Relaxed point defects in KNbSe2 (P63/mmc)

Each is one defect in a periodic cell, named by the atoms that it adds and removes. Nearby atoms may have rearranged, and its site needn't be the most stable one. Unless it was free, the lattice is the bulk crystal's, which may come from another functional.

One Se vacancy (K14Nb14Se27, charge -1, atomic moments summing to 0.8 μB), relaxed in r2SCAN+rVV10:
55
Lattice="7.2168 6.25 0 -1.8042 9.3749 0 0 0 15.9897" pbc="T T T"
K 3.569 6.229 0.038
K -0.013 6.271 0.021
K 1.833 9.369 0.023
K 3.584 12.512 0.044
K -0.003 0.085 0.1
K 1.717 3.074 0.114
K 5.482 9.344 0.088
Se -0.008 8.36 2.345
Se 5.394 11.445 2.34
Se 1.745 5.176 2.363
Se 5.426 5.259 2.354
Se 3.653 8.339 2.35
Se 1.763 11.452 2.372
Nb -0.083 4.152 4
Nb 3.596 4.176 3.972
Nb 1.803 7.289 3.971
Nb 5.486 7.366 3.958
Nb -0.001 10.375 4.014
Nb 3.617 10.41 3.979
Nb 5.417 13.554 3.968
Se 0.031 2.097 5.568
Se 1.785 5.203 5.595
Se 5.416 5.257 5.576
Se 0.011 8.31 5.615
Se 3.632 8.31 5.584
Se 1.811 11.473 5.604
Se 5.4 11.489 5.614
K 0.012 0.01 7.935
K 1.802 3.122 7.946
K 1.825 9.379 7.949
K 5.427 9.365 7.923
K 0.008 6.239 7.978
K 3.607 6.236 7.95
K 3.61 12.524 7.951
Se -0.001 4.155 10.379
Se 3.611 4.154 10.38
Se 1.81 7.29 10.374
Se 5.42 7.283 10.376
Se 0.012 10.411 10.376
Se 3.625 10.413 10.375
Se 5.412 13.543 10.38
Nb 0.009 2.076 12.002
Nb 1.806 5.203 11.996
Nb 5.41 5.205 12.007
Nb 0.002 8.334 12
Nb 3.619 8.331 11.997
Nb 1.819 11.45 12.005
Nb 5.421 11.465 12.006
Se 3.591 4.149 13.63
Se 0.007 4.158 13.624
Se 1.809 7.286 13.611
Se 5.414 7.286 13.629
Se 0.007 10.41 13.628
Se 3.634 10.404 13.629
Se 5.411 13.557 13.632

One interstitial Se atom (K14Nb14Se29, charge -3, atomic moments summing to 0.8 μB), relaxed in r2SCAN+rVV10:
57
Lattice="7.2168 6.25 0 -1.8042 9.3749 0 0 0 15.9897" pbc="T T T"
Se -0.067 2.068 2.169
Se 1.752 5.203 2.195
Se 5.351 5.187 2.191
Se -0.027 8.282 2.193
Se 3.529 8.306 2.203
Se 1.742 11.423 2.167
Se 5.334 11.423 2.199
Nb -0.035 4.142 3.777
Nb 3.533 4.122 3.786
Nb 1.761 7.269 3.832
Nb 5.354 7.301 3.78
Nb -0.077 10.385 3.754
Nb 3.523 10.365 3.808
Nb 5.384 13.531 3.787
Se 5.333 5.237 5.346
Se -0.064 2.093 5.429
Se 1.766 5.173 5.447
Se 1.704 11.406 5.351
Se 5.388 11.41 5.37
Se -0.036 8.344 5.467
Se 3.572 8.279 5.479
K 5.211 13.52 7.421
K 1.89 3.047 7.862
K 1.789 9.289 7.921
K 5.069 9.7 7.933
K 3.797 5.823 7.958
Se 2.985 12.044 8.024
K 0.387 5.981 8.107
K 7.087 6.894 8.114
Se -0.07 4.031 10.376
Se 1.804 7.239 10.433
Se 5.273 7.249 10.426
Se -0.001 10.341 10.409
Se 5.381 13.481 10.414
Se 3.504 4.086 10.488
Se 3.518 10.3 10.518
Nb -0.066 1.978 12.019
Nb 5.34 5.134 12.033
Nb -0.043 8.263 12.046
Nb 5.346 11.373 12.027
Nb 1.72 5.139 12.064
Nb 3.547 8.256 12.124
Nb 1.747 11.394 12.083
Se -0.08 4.062 13.626
Se -0.075 10.343 13.647
Se 5.352 13.463 13.624
Se 3.544 4.118 13.667
Se 1.721 7.208 13.679
Se 5.381 7.194 13.661
Se 3.565 10.367 13.691
K 1.738 3.091 15.907
K -0.087 6.161 15.912
K 3.552 6.224 15.921
K 1.735 9.329 15.904
K 5.338 9.303 15.926
K 3.555 12.479 15.923
K 5.382 15.548 15.934

Nb in place of one K atom (K13Nb15Se28, charge -4), loosely relaxed in r2SCAN+rVV10:
56
Lattice="7.2168 6.25 0 -1.8042 9.3749 0 0 0 15.9897" pbc="T T T"
K -0.042 6.311 0.008
K 1.74 9.374 0.007
Se 0.003 1.892 2.279
Se 1.807 5.209 2.338
Se 5.622 5.318 2.257
Se -0.109 8.408 2.306
Se 3.599 8.335 2.362
Se 5.405 11.441 2.369
Se 1.822 11.474 2.382
Nb -0.004 4.115 3.966
Nb 3.654 4.202 3.972
Nb 1.78 7.305 3.98
Nb 5.42 7.292 4.021
Nb 0.007 10.427 4.019
Nb 3.611 10.404 4.017
Nb 5.438 13.536 4.019
Se 0.001 2.086 5.633
Se 1.798 5.196 5.582
Se 5.426 5.206 5.621
Se 0.013 8.345 5.636
Se 3.58 8.317 5.636
Se 5.441 11.43 5.629
Se 1.817 11.509 5.624
K 0.001 0.001 7.988
K 1.774 3.135 7.993
K 3.602 6.208 7.979
K 0.026 6.27 7.98
K 1.813 9.423 7.997
K 5.39 9.357 7.998
K 3.642 12.494 7.985
Se 1.836 7.314 10.343
Se 5.403 7.284 10.344
Se 5.416 13.543 10.346
Se 3.598 4.122 10.353
Se -0.025 4.198 10.352
Se -0.01 10.422 10.355
Se 3.62 10.431 10.397
Nb -0.022 2.091 11.96
Nb 1.805 5.227 11.962
Nb 5.409 5.201 11.959
Nb -0.005 8.338 11.958
Nb 3.638 8.321 12.001
Nb 1.764 11.429 12.003
Nb 5.419 11.515 12.014
Se 0.01 4.187 13.609
Se 3.592 4.157 13.596
Se 1.815 7.295 13.617
Se 3.608 10.419 13.64
Se 5.532 7.216 13.68
Se -0.186 10.322 13.705
Se 5.412 13.74 13.704
K 1.784 3.071 15.987
Nb 7.2 6.247 15.988
K 3.662 6.252 15.974
K 5.453 9.32 15.972
K 3.624 12.552 15.984
